Relaxed structures: I4/m Hf5Te4(110) on P-3m1 Ta2C(01-11)

3 cells of Hf5Te4(110) on 5 of Ta2C(01-11), with [1-13] along [5-1-4-3]; the film is strained by +2.9% and −0.7% in the plane and −0.5% along its normal. The learned potential PET-MAD placed the film on the substrate, for up to three pairs of terminations. DFT then relaxed up to 6 Å on each side of the interface, with the rest of the substrate held and the rest of the film rigid, and the same atoms of each slab alone.

The interface (25 C, 30 Hf, 50 Ta and 24 Te atoms), relaxed in r2SCAN+rVV10:
129
Lattice="-7.7565 -5.6192 0 7.7565 -5.6192 0 0 0 38.4" pbc="T T F"
C -6.204 -6.011 6.944
C -3.102 -6.011 6.944
C 0.001 -6.011 6.944
C 3.104 -6.011 6.944
C 6.206 -6.011 6.944
Ta 0.002 -10.177 6.987
Ta -4.652 -4.558 6.987
Ta -1.549 -4.558 6.987
Ta 1.554 -4.558 6.987
Ta 4.656 -4.558 6.987
Ta -4.654 -7.498 7.246
Ta -1.552 -7.498 7.246
Ta 1.551 -7.498 7.246
Ta 4.653 -7.498 7.246
Ta 0 -1.879 7.246
Ta -6.205 -5.855 9.247
Ta -3.103 -5.855 9.247
Ta 0 -5.855 9.247
Ta 3.103 -5.855 9.247
Ta 6.205 -5.855 9.247
C -4.654 -7.378 9.365
C -1.551 -7.378 9.365
C 1.551 -7.378 9.365
C 4.654 -7.378 9.365
C 0 -1.758 9.365
Ta -3.104 -8.909 9.544
Ta -0.002 -8.909 9.544
Ta 3.101 -8.909 9.544
Ta -1.553 -3.29 9.544
Ta 1.55 -3.29 9.544
Ta -4.654 -7.141 11.549
Ta -1.551 -7.141 11.549
Ta 1.551 -7.141 11.549
Ta 4.654 -7.141 11.549
Ta 0 -1.522 11.549
C -3.103 -8.669 11.737
C 0 -8.669 11.737
C 3.103 -8.669 11.737
C -1.551 -3.05 11.737
C 1.551 -3.05 11.737
Ta -6.205 -4.578 11.925
Ta -3.103 -4.578 11.925
Ta 0 -4.578 11.925
Ta 3.103 -4.578 11.925
Ta 6.205 -4.578 11.925
Ta -3.098 -8.452 13.895
Ta -0.013 -8.428 13.937
Ta 3.088 -8.418 13.896
Ta -1.548 -2.779 13.915
Ta 1.562 -2.793 13.923
C 1.532 -9.967 14.108
C -3.11 -4.341 14.067
C 0.004 -4.331 14.095
C 3.107 -4.346 14.116
C -1.552 -9.975 14.158
Ta -4.687 -5.878 14.202
Ta -1.541 -5.864 14.194
Ta 1.559 -5.874 14.229
Ta 4.655 -5.871 14.325
Ta -0.021 -0.274 14.293
Ta 1.573 -9.835 16.248
Ta -3.096 -4.178 16.188
Ta -0.018 -4.182 16.217
Ta 3.083 -4.168 16.299
Ta -1.56 -9.802 16.359
Ta -3.087 -7.132 16.407
C -4.629 -5.676 16.357
C -1.542 -5.656 16.413
C 1.506 -5.684 16.394
Ta 3.057 -7.195 16.521
C -0.015 -0.069 16.514
Ta -0.036 -7.126 16.575
C 4.629 -5.686 16.611
Ta -1.577 -1.563 16.698
Ta 1.583 -1.517 16.676
Hf 4.182 -5.598 18.913
Te 1.754 -3.78 18.872
Hf -3.625 -7.772 19.038
Te 1.77 -7.46 19.016
Hf -3.618 -3.475 18.971
Te -5.697 -5.577 19.116
Te -1.411 -9.428 19.716
Te -1.644 -5.612 19.677
Te -1.409 -1.816 19.673
Hf 1.039 -5.56 21.016
Hf 1.136 -9.35 21.105
Hf 1.159 -1.891 21.061
Hf 3.7 -7.429 21.458
Hf -4.043 -5.618 21.529
Hf 3.685 -3.778 21.466
Hf -1.514 -7.484 21.899
Hf -1.523 -3.722 21.893
Hf 6.262 -5.624 21.952
Te 1.111 -7.45 23.242
Te -6.645 -5.621 23.263
Te 1.105 -3.74 23.256
Hf -4.497 -7.479 23.883
Hf 3.259 -5.606 23.883
Hf -4.497 -3.733 23.883
Te -2.257 -9.358 24.003
Te -2.257 -5.611 24.003
Te -2.257 -1.865 24.003
Te 1.905 -9.352 26.451
Te 1.905 -5.606 26.451
Te 1.905 -1.86 26.451
Hf 4.142 -7.48 26.571
Hf -3.615 -5.607 26.571
Hf 4.142 -3.734 26.571
Te -1.468 -7.468 27.237
Te 6.288 -5.595 27.237
Te -1.468 -3.721 27.237
Hf 1.163 -7.476 28.546
Hf -6.593 -5.603 28.546
Hf 1.163 -3.73 28.546
Hf -4.065 -7.476 28.912
Hf 3.692 -5.603 28.912
Hf -4.065 -3.73 28.912
Hf -1.533 -9.345 29.458
Hf -1.533 -5.599 29.458
Hf -1.533 -1.853 29.458
Te 1.043 -9.346 30.8
Te 1.043 -5.6 30.8
Te 1.043 -1.854 30.8
Hf 3.213 -7.473 31.077
Hf -4.543 -5.6 31.077
Hf 3.213 -3.727 31.077
Te -2.381 -7.473 31.522
Te 5.376 -5.6 31.522
Te -2.381 -3.727 31.522

The strained slab of I4/m Hf5Te4(110) alone (30 Hf and 24 Te atoms), relaxed in r2SCAN+rVV10:
54
Lattice="-7.7565 -5.6192 0 7.7565 -5.6192 0 0 0 25.6" pbc="T T F"
Te 1.914 -7.457 6.521
Te -5.843 -5.584 6.521
Te 1.913 -3.71 6.521
Hf -3.686 -7.457 6.96
Hf 4.071 -5.583 6.96
Hf -3.686 -3.711 6.961
Te -1.524 -9.33 7.254
Te -1.524 -5.584 7.254
Te -1.525 -1.838 7.254
Hf 1.045 -9.329 8.583
Hf 1.045 -5.583 8.583
Hf 1.045 -1.837 8.583
Hf 3.627 -7.456 9.12
Hf -4.13 -5.583 9.12
Hf 3.627 -3.71 9.12
Hf -1.562 -7.457 9.49
Hf 6.195 -5.584 9.49
Hf -1.562 -3.711 9.49
Te 1.043 -7.456 10.79
Te -6.713 -5.583 10.79
Te 1.043 -3.71 10.79
Hf -4.565 -7.455 11.459
Hf 3.192 -5.582 11.459
Hf -4.565 -3.708 11.459
Te -2.325 -9.333 11.579
Te -2.325 -5.587 11.579
Te -2.325 -1.841 11.579
Te 1.837 -9.328 14.027
Te 1.837 -5.581 14.027
Te 1.837 -1.835 14.027
Hf 4.074 -7.455 14.148
Hf -3.683 -5.582 14.148
Hf 4.074 -3.709 14.148
Te -1.536 -7.443 14.813
Te 6.22 -5.57 14.813
Te -1.536 -3.697 14.813
Hf 1.096 -7.452 16.123
Hf -6.661 -5.579 16.123
Hf 1.095 -3.706 16.123
Hf -4.133 -7.452 16.488
Hf 3.624 -5.579 16.488
Hf -4.133 -3.706 16.488
Hf -1.601 -9.32 17.035
Hf -1.601 -5.574 17.035
Hf -1.601 -1.828 17.035
Te 0.976 -9.321 18.376
Te 0.975 -5.575 18.376
Te 0.976 -1.829 18.376
Hf 3.145 -7.449 18.654
Hf -4.611 -5.575 18.654
Hf 3.145 -3.702 18.654
Te -2.448 -7.449 19.099
Te 5.308 -5.576 19.099
Te -2.448 -3.703 19.099
